Relaxed surfaces of La4Pb4Ti7O24 (P3)

Miller indices refer to the conventional cell with roughly a = 5.5 Å, c = 17.9 Å. A slab's termination, or an adsorbate's site, needn't be the most stable one. Unless it was free, the lattice is the bulk crystal's, which may come from another functional.

A (0001) slab (4 La, 24 O, 4 Pb and 7 Ti atoms), relaxed in r2SCAN with the first 19 atoms held:
39
Lattice="5.57 0 0 -2.785 4.8237 0 0 0 31.774" pbc="T T F"
O 1.258 2.244 12.34
O -1.47 2.612 12.34
O 0.212 4.791 12.34
Pb 0 0 12.383
Ti 0 3.216 13.527
O -0.192 1.64 14.666
Pb 2.785 1.608 14.718
O 1.461 3.838 14.666
O -1.269 4.17 14.666
Ti 0 0 15.814
O 4.043 0.59 16.835
O 1.274 1.027 16.835
O 3.037 3.206 16.835
La 0 3.216 16.965
Ti 2.785 1.608 18.162
O -1.268 2.279 19.034
O 1.445 2.586 19.034
O -0.177 4.783 19.034
Pb 0 0 19.412
O 0.45 1.587 8.015
La 2.785 1.608 7.985
O -1.636 3.641 8.015
O 1.186 4.42 8.015
Ti 0 0 8.8
La 0 3.216 9.951
O 1.613 0.544 10.125
O 4.293 1.125 10.125
O 2.449 3.155 10.125
Ti 2.785 1.608 11.265
Ti 0 3.216 20.365
O 0.216 1.657 21.415
O -1.458 3.808 21.415
O 1.242 4.182 21.415
Pb 2.785 1.608 21.879
Ti 0 0 22.797
O 1.574 0.387 23.642
O 4.448 1.169 23.642
La 0 3.216 23.598
O 2.334 3.267 23.642

A (10-10) slab (12 La, 72 O, 12 Pb and 21 Ti atoms), relaxed in r2SCAN with the first 45 atoms held:
117
Lattice="5.57 0 0 0 17.8803 0 0 0 29.674" pbc="T T F"
O 4.346 7.602 12.132
O 4.295 11.998 12.148
O 1.274 0.821 12.207
O 4.043 0.821 12.644
O 1.566 7.602 12.725
O 1.578 11.998 12.673
Pb 0 3.397 13.234
Ti 0 6.755 13.234
Ti 0 10.733 13.234
Pb 0 14.249 13.234
Ti 0 17.68 13.234
O 2.608 3.02 13.275
O 2.997 14.206 13.267
O 3.971 9.912 13.744
O 4.071 5.38 13.89
O 1.516 16.532 13.888
O 1.318 5.38 14.204
O 4.246 16.532 14.219
O 1.241 9.912 14.363
La 2.785 0.951 14.842
Ti 2.785 4.414 14.842
O 5.228 7.602 14.844
La 2.785 7.94 14.842
La 2.785 11.943 14.842
Ti 2.785 15.393 14.842
O 0.252 0.821 14.851
O 5.267 11.998 14.88
O 1.315 14.206 15.445
O 4.23 3.02 15.472
O 1.517 3.02 15.778
O 4.043 14.206 15.813
Ti 0 2.148 16.45
O 2.966 5.38 16.431
Pb 0 5.758 16.45
La 0 9.686 16.45
O 3.143 9.912 16.418
Ti 0 13.137 16.45
O 2.593 16.532 16.418
Pb 0 16.584 16.45
O 4.059 0.821 17.03
O 1.561 7.602 16.956
O 1.51 11.998 16.972
O 1.258 0.821 17.467
O 4.351 7.602 17.548
O 4.363 11.998 17.497
O 2.771 0.711 7.329
O 3.87 7.491 7.842
O 3.493 11.993 7.753
Pb 3.035 2.861 8.092
Pb 2.875 14.098 8.125
O 1.021 10.01 8.645
O 0.537 14.003 8.646
O 5.197 2.824 8.679
O 1.09 5.465 8.736
Ti 2.793 6.448 8.709
Ti 2.686 10.687 8.685
Ti 2.907 17.486 8.677
O 4.426 16.509 8.906
O 1.418 16.609 9.331
O 4.004 5.31 9.46
La 5.447 7.981 9.744
O 3.963 9.842 9.662
Ti 0.091 4.353 9.845
Ti 0.069 15.268 9.856
O 3.121 0.847 10.02
O 2.276 7.575 10.044
La 5.453 11.883 9.967
La 0.054 0.968 10.135
O 2.309 11.822 10.142
O 3.983 14.084 10.328
O 1.572 3.028 10.487
O 4.372 2.994 11.107
O 1.248 14.221 11.099
O 0.247 5.315 11.495
Ti 2.84 2.198 11.638
O 0.349 9.926 11.58
O 5.333 16.492 11.604
La 2.726 9.571 11.749
Ti 2.727 13.117 11.651
Pb 2.761 5.691 11.758
Pb 2.842 16.513 11.764
Pb 2.766 3.545 18.04
Ti 2.77 10.739 18.027
Pb 2.766 14.309 17.978
Ti 2.834 17.604 18.03
O 5.384 2.985 18.066
Ti 2.77 6.786 18.127
O 0.245 14.201 18.074
O 1.16 9.968 18.487
O 1.257 5.32 18.639
O 4.285 16.539 18.611
O 1.498 16.518 19.046
O 3.982 5.34 19.077
O 3.962 10.026 19.266
La 0.06 1.047 19.524
O 2.366 7.563 19.735
La 5.566 11.929 19.651
O 2.445 12.141 19.67
O 2.997 0.785 19.789
Ti 0.021 4.548 19.814
Ti 0.063 15.535 19.831
La 5.528 8.138 19.875
O 4.142 14.292 20.314
O 1.386 3.058 20.41
O 4.413 3.039 20.658
O 1.143 14.296 20.852
Ti 2.876 2.216 21.038
Ti 2.74 13.375 21.014
O 5.266 16.913 21.012
O 0.059 5.784 21.07
O 0.579 10.158 21.103
Pb 3.213 6.117 21.472
La 2.817 10.02 21.454
Pb 3.045 16.991 21.638
O 4.028 8.118 21.759
O 3.2 12.233 22.258
O 2.841 1.165 22.466

A (10-11) slab (12 La, 72 O, 12 Pb and 21 Ti atoms), relaxed in r2SCAN with the first 41 atoms held:
117
Lattice="5.57 0 0 2.785 18.5196 0 0 0 29.2914" pbc="T T F"
O 4.301 14.535 12.157
O 7.031 14.448 12.477
O 2.608 0.392 12.703
Pb 5.57 0.767 12.762
O 4.346 5.113 12.793
La 2.785 7.258 12.847
Ti 5.57 13.187 12.781
O 5.928 7.484 12.875
O 4.1 11.883 13.055
O 1.566 4.959 13.365
O 6.828 11.788 13.41
Ti 5.57 4.009 13.636
Ti 2.785 10.589 13.746
O 3.037 16.378 13.652
La 5.57 16.506 13.677
O 4.071 2.511 13.912
O 4.295 9.354 13.954
O 1.318 2.429 14.215
O 1.578 9.217 14.46
Ti 2.785 1.33 14.579
Pb 2.785 13.918 14.644
O 5.378 13.876 14.6
Ti 5.57 7.85 14.672
O 7.015 18.34 14.824
O 3.971 6.924 14.951
O 4.302 18.26 15.12
O 5.228 4.407 15.412
La 2.785 4.734 15.497
O 1.241 6.763 15.549
Ti 2.785 17.243 15.541
O 2.997 11.194 15.609
Pb 5.57 11.245 15.588
O 6.844 15.81 15.756
O 4.043 15.697 16.178
O 2.966 1.849 16.365
Pb 5.57 2.209 16.481
La 2.785 8.599 16.54
Ti 5.57 14.557 16.482
O 5.267 8.642 16.592
O 7.086 13.278 16.814
O 4.246 13.192 17.134
O 2.843 15.862 7.468
La 5.695 8.251 8.049
Pb 2.898 2.008 8.143
O 5.273 1.465 8.213
O 1.55 6.345 8.183
O 3.371 8.759 8.23
O 6.053 10.649 8.166
Ti 2.624 14.328 8.311
O 6.613 13.42 8.405
O 3.947 13.074 8.475
O 4.358 6.197 8.806
La 2.766 17.761 8.932
Ti 2.74 5.378 9.019
Ti 5.408 12.015 9.009
O 1.318 3.76 9.132
O 5.948 17.55 9.148
O 3.997 3.583 9.414
Ti 5.613 2.582 9.703
Ti 2.981 9.108 9.89
Pb 5.578 15.358 9.949
O 1.658 1.17 10.025
O 4.05 10.698 10.015
O 2.518 15.149 9.989
O 6.738 8.544 10.095
O 4.417 0.944 10.609
O 2.397 5.73 10.796
La 5.533 5.876 10.774
Ti 5.658 18.511 10.822
O 4.075 8.03 10.916
O 5.847 12.337 10.92
Pb 2.798 12.462 11.016
O 3.97 17.123 11.116
O 5.789 3.159 11.638
O 6.762 16.886 11.615
Pb 2.731 3.416 11.757
La 5.556 9.849 11.845
Ti 2.784 15.854 11.825
O 2.447 9.9 12.03
Ti 2.778 11.904 17.371
O 2.668 17.587 17.403
Pb 5.518 18.065 17.374
La 5.586 6.037 17.468
O 1.508 3.83 17.622
O 3.197 6.209 17.608
O 6.856 10.699 17.746
O 4.337 3.615 18.075
O 4.021 10.617 18.152
La 2.804 15.305 18.224
Ti 2.758 2.653 18.316
O 5.808 15.179 18.348
Ti 5.599 9.299 18.397
O 1.212 1.218 18.492
O 1.421 8.027 18.527
O 3.951 1.006 18.951
O 4.38 7.991 19.093
O 2.421 12.778 19.241
Pb 5.507 12.39 19.293
Ti 5.544 0.042 19.417
Ti 2.913 6.531 19.501
O 1.247 5.658 19.76
O 4.439 17.345 19.824
O 7.178 16.959 19.859
La 5.654 3.474 19.965
O 2.463 2.929 20.134
Ti 5.666 15.85 20.064
O 5.952 9.872 20.241
O 4.236 5.574 20.297
O 4.003 14.727 20.348
Pb 2.725 10.055 20.471
O 0.21 1.067 20.905
La 5.768 7.453 20.918
Ti 2.655 13.567 20.92
Pb 2.605 0.763 20.984
O 2.482 7.697 21.041
O 6.626 14.54 21.025
O 2.967 12.185 21.891

A (10-12) slab (12 La, 72 O, 12 Pb and 21 Ti atoms), relaxed in r2SCAN with the first 43 atoms held:
117
Lattice="5.57 0 0 0 20.317 0 0 0 28.3607" pbc="T T F"
Pb 0 3.54 11.914
O 5.393 0.348 12.065
O 1.241 8.187 12.05
Pb 2.785 0.699 12.208
O 3.037 17.981 12.408
La 0 18.1 12.462
O 5.378 15.328 12.757
Pb 2.785 15.359 12.81
Pb 0 12.54 13.116
O 2.997 12.487 13.125
O 1.561 4.923 13.235
La 2.785 9.747 13.436
O 5.267 9.777 13.496
O 1.286 2.133 13.727
Ti 2.785 3.654 13.803
O 4.351 4.641 13.757
La 0 6.997 13.779
O 3.143 7.211 13.859
O 4.103 1.984 14.004
O 1.445 19.622 13.999
Ti 0 0.831 14.106
O 1.274 16.946 14.326
O 4.302 19.476 14.268
Ti 2.785 18.389 14.445
Ti 0 15.56 14.745
O 4.043 16.739 14.711
O 1.516 14.239 14.775
O 1.315 11.452 15.042
Ti 2.785 12.784 15.074
O 4.246 14.081 15.067
O 1.51 8.784 15.337
Ti 0 10.034 15.418
O 4.043 11.278 15.365
O 2.443 3.635 15.622
Ti 2.785 7.155 15.691
La 0 3.933 15.78
O 1.186 6.19 15.75
O 4.363 8.535 15.799
O 0.181 0.926 15.963
Pb 2.785 1.25 16.159
O 4.026 5.896 16.296
O 2.608 18.374 16.31
Pb 0 18.726 16.453
O 2.516 2.406 7.926
Pb 0.101 2.975 8
O 0.381 20.137 8.254
La 2.746 0.184 8.362
Pb 0.191 17.846 8.516
O 2.539 17.653 8.551
O 0.341 14.578 8.928
Pb 2.651 15.094 8.889
O 4.246 7.219 9.07
O 4.133 4.464 9.233
O 2.568 11.748 9.292
La 0.135 12.102 9.423
O 1.231 4.254 9.519
O 4.434 1.707 9.636
Ti 2.836 3.251 9.633
Ti 5.464 6.084 9.598
O 1.498 6.986 9.583
La 2.688 9.039 9.57
O 0.28 9.698 9.606
O 1.619 1.334 10.125
O 3.976 19.345 10.119
Ti 0.039 0.368 10.189
O 4.479 16.641 10.442
Ti 2.837 17.87 10.45
O 1.162 18.874 10.481
O 4.018 13.841 10.673
Ti 5.546 15.067 10.712
O 1.669 16.176 10.685
Ti 2.813 12.259 11.132
O 1.224 13.424 11.094
O 4.471 11.234 11.243
O 5.168 5.932 11.401
Ti 0 9.475 11.446
La 2.743 6.151 11.51
O 3.938 8.572 11.482
O 2.989 3.363 11.57
O 1.656 10.771 11.568
O 0.232 15.851 16.691
La 2.84 15.892 16.81
O 2.634 13.08 17.031
Pb 5.505 13.027 17.289
O 0.189 10.219 17.402
Pb 2.844 10.217 17.485
O 4.368 2.592 17.574
La 5.538 7.384 17.716
O 2.457 7.636 17.705
O 1.65 2.239 18.018
O 3.933 20.246 18.012
Ti 0.068 1.29 18.081
O 0.406 4.891 18.052
La 2.885 4.644 18.177
O 1.099 19.874 18.16
Ti 0.087 15.98 18.527
O 4.194 17.457 18.467
Ti 2.84 18.841 18.522
O 4.129 14.739 18.59
O 1.384 17.323 18.708
Ti 2.727 13.162 18.85
O 1.368 14.664 18.833
O 4.162 11.964 19.079
Ti 0.056 10.398 19.221
O 1.372 11.969 19.221
O 4.203 9.159 19.343
O 4.108 6.446 19.443
Ti 2.717 7.689 19.525
O 1.382 9.247 19.642
O 5.398 1.133 19.909
La 3.004 1.733 19.932
Ti 0.183 4.8 19.879
O 1.385 6.524 19.919
O 4.246 3.799 20.054
Pb 0.287 19.151 20.199
O 2.65 19.51 20.226
O 1.531 3.749 20.27
